Relaxed crystal structures

PdTeCl2 (P-1), relaxed in r2SCAN+rVV10:
{"group": "P-1", "cell": {"a": 3.99, "b": 6.664, "c": 7.781, "alpha": 70.73, "beta": 84.05, "gamma": 85.04}, "sites": [["Pd", "2i", 0.23, 0.2607, 0.4913], ["Te", "2i", 0.3202, 0.9922, 0.3167], ["Cl", "2i", 0.1798, 0.4821, 0.69], ["Cl", "2i", 0.3086, 0.7908, 0.9376]]}

RhTeCl (C2/m), relaxed in r2SCAN+rVV10:
{"group": "C2/m", "cell": {"a": 13.451, "b": 3.665, "c": 6.661, "beta": 121.76}, "sites": [["Rh", "4i", 0.2515, 0, 0.2562], ["Te", "4i", 0.8664, 0, 0.198], ["Cl", "4i", 0.3684, 0, 0.7008]]}

TaTeCl (P31m), relaxed in r2SCAN+rVV10:
{"group": "P31m", "cell": {"a": 6.284, "c": 6.694}, "sites": [["Ta", "3c", 0.2647, 0, 0.5], ["Te", "1a", 0, 0, 0.813], ["Te", "2b", "1/3", "2/3", 0.7365], ["Cl", "3c", 0.658, 0, 0.2638]]}

ThTeCl2 (Cmc21), relaxed in r2SCAN+rVV10:
{"group": "Cmc2_1", "cell": {"a": 4.144, "b": 13.175, "c": 8.903}, "sites": [["Th", "4a", 0, 0.2463, 0.25], ["Te", "4a", 0, 0.8747, 0.4349], ["Cl", "4a", 0, 0.6047, 0.2721], ["Cl", "4a", 0, 0.8397, 0.0581]]}

Y3AsTe2Cl2 (Immm), relaxed in r2SCAN+rVV10:
{"group": "Immm", "cell": {"a": 6.02, "b": 4.127, "c": 19.737}, "sites": [["As", "2a", 0, 0, 0], ["Y", "2b", 0.5, 0, 0], ["Y", "4j", 0, 0.5, 0.1067], ["Te", "4i", 0, 0, 0.3868], ["Cl", "4i", 0, 0, 0.1923]]}

Y3AsTe2Cl2 (Cmmm), relaxed in r2SCAN+rVV10:
{"group": "Cmmm", "cell": {"a": 6.037, "b": 18.959, "c": 4.131}, "sites": [["As", "2a", 0, 0, 0], ["Y", "2b", 0.5, 0, 0], ["Y", "4j", 0, 0.1106, 0.5], ["Te", "4j", 0, 0.3818, 0.5], ["Cl", "4i", 0, 0.1988, 0]]}

Y7As3Te3Cl6 (Cm), relaxed in r2SCAN+rVV10:
{"group": "Cm", "cell": {"a": 7.233, "b": 12.501, "c": 12.961, "beta": 101.18}, "sites": [["Y", "2a", 0, 0, 0], ["Y", "4b", -0.0116, 0.3353, 0], ["Y", "4b", 0.7635, 0.3329, 0.3073], ["Y", "4b", 0.2384, 0.3341, 0.7503], ["Te", "2a", 0.387, 0, 0.1613], ["Te", "4b", 0.379, 0.3355, 0.16], ["As", "2a", 0.6272, 0, 0.8859], ["As", "4b", 0.615, 0.3298, 0.8841], ["Cl", "2a", 0.1881, 0, 0.4169], ["Cl", "4b", 0.1142, 0.3146, 0.4105], ["Cl", "2a", 0.8024, 0, 0.633], ["Cl", "4b", 0.8919, 0.3069, 0.6372]]}

Y3AsTe2Cl2 (Cmmm), relaxed in r2SCAN:
{"group": "Cmmm", "cell": {"a": 6.061, "b": 19.667, "c": 4.151}, "sites": [["As", "2a", 0, 0, 0], ["Y", "2b", 0.5, 0, 0], ["Y", "4j", 0, 0.1071, 0.5], ["Te", "4j", 0, 0.3862, 0.5], ["Cl", "4i", 0, 0.1922, 0]]}

Lu3AsTe2Cl2 (Cmmm), relaxed in r2SCAN:
{"group": "Cmmm", "cell": {"a": 5.934, "b": 19.501, "c": 4.044}, "sites": [["As", "2a", 0, 0, 0], ["Lu", "2b", 0.5, 0, 0], ["Lu", "4j", 0, 0.1051, 0.5], ["Te", "4j", 0, 0.3871, 0.5], ["Cl", "4i", 0, 0.1901, 0]]}

Y3SbTe2Cl2 (Cmmm), relaxed in r2SCAN:
{"group": "Cmmm", "cell": {"a": 6.149, "b": 20.012, "c": 4.245}, "sites": [["Sb", "2a", 0, 0, 0], ["Y", "2b", 0.5, 0, 0], ["Y", "4j", 0, 0.1145, 0.5], ["Te", "4j", 0, 0.3882, 0.5], ["Cl", "4i", 0, 0.1952, 0]]}

Y3SbTe2Cl2 (Cmmm), relaxed in r2SCAN+rVV10:
{"group": "Cmmm", "cell": {"a": 6.127, "b": 19.244, "c": 4.225}, "sites": [["Sb", "2a", 0, 0, 0], ["Y", "2b", 0.5, 0, 0], ["Y", "4j", 0, 0.1185, 0.5], ["Te", "4j", 0, 0.3836, 0.5], ["Cl", "4i", 0, 0.2021, 0]]}
